Relaxed point defects in Ga2Se3 (Cc)

Each is one defect in a periodic cell, named by the atoms that it adds and removes. Nearby atoms may have rearranged, and its site needn't be the most stable one. Unless it was free, the lattice is the bulk crystal's, which may come from another functional.

One interstitial Fe atom (FeGa28Se42, net moment 3 μB), relaxed in r2SCAN with the lattice free:
71
Lattice="0.0006 -11.8331 -0.0016 11.4017 0.0002 6.4005 -0.8096 -17.748 12.7747" pbc="T T T"
Ga 0.003 -10.841 0.003
Se 0.169 -6.909 2.335
Se 3.546 -0.999 2.342
Se 0.307 -10.901 2.444
Se 0.181 -14.861 2.493
Se 3.538 -8.951 2.51
Se 3.671 -4.978 2.47
Ga 2.334 -6.911 3.212
Ga 2.539 -2.925 3.24
Ga 5.708 -1.014 3.226
Se 2.497 -10.84 5.544
Se 9.233 -10.843 5.537
Se 2.646 -6.852 5.649
Se 5.869 -4.926 5.555
Se 2.509 -14.72 5.696
Se 6.01 -12.764 5.659
Se 5.885 -8.806 5.706
Se 9.385 -6.851 5.671
Se 9.251 -2.883 5.702
Ga 1.317 -16.756 6.398
Ga 4.872 -14.813 6.411
Ga 4.672 -10.832 6.402
Ga 1.512 -8.895 6.425
Ga 8.249 -8.908 6.432
Ga 8.05 -4.911 6.402
Se 4.825 -18.743 8.73
Se 1.437 -12.824 8.748
Se 1.593 -16.825 8.843
Se 8.344 -16.816 8.844
Se 8.199 -12.794 8.751
Se 4.968 -10.894 8.846
Se 1.463 -20.777 8.881
Se 4.834 -14.865 8.874
Se 8.22 -8.933 8.895
Ga 3.636 -12.832 9.538
Ga 3.823 -20.681 9.608
Ga 0.253 -18.753 9.591
Ga 6.999 -18.746 9.586
Ga 0.471 -14.782 9.622
Ga 7.203 -14.76 9.552
Ga 10.385 -12.836 9.59
Ga 10.586 -8.851 9.617
Se 0.392 -22.662 11.926
Se 3.771 -16.762 11.897
Se 10.545 -16.761 11.932
Se 7.188 -10.821 11.898
Se 3.841 -24.606 12.03
Se 0.536 -18.679 12.034
Se 7.293 -18.688 12.037
Se 10.701 -12.763 12.037
Se 0.403 -26.562 12.077
Se 3.786 -20.633 12.074
Se 7.216 -14.793 12.059
Se 10.546 -8.795 12.08
Ga 2.744 -26.704 12.835
Ga 2.548 -22.617 12.817
Ga -0.598 -20.721 12.808
Ga 6.128 -20.706 12.837
Ga 5.915 -16.8 12.81
Ga 9.607 -14.811 12.836
Ga 9.4 -10.833 12.803
Fe 6.123 -12.778 12.86
Se 9.485 -18.745 15.116
Se 9.633 -22.721 15.242
Se 6.246 -16.829 15.237
Se 6.078 -24.599 15.273
Se 6.126 -20.781 15.29
Se 9.501 -14.871 15.286
Ga 5.074 -26.655 16.028
Ga 8.353 -24.667 16.007
Ga 8.491 -20.668 16.021
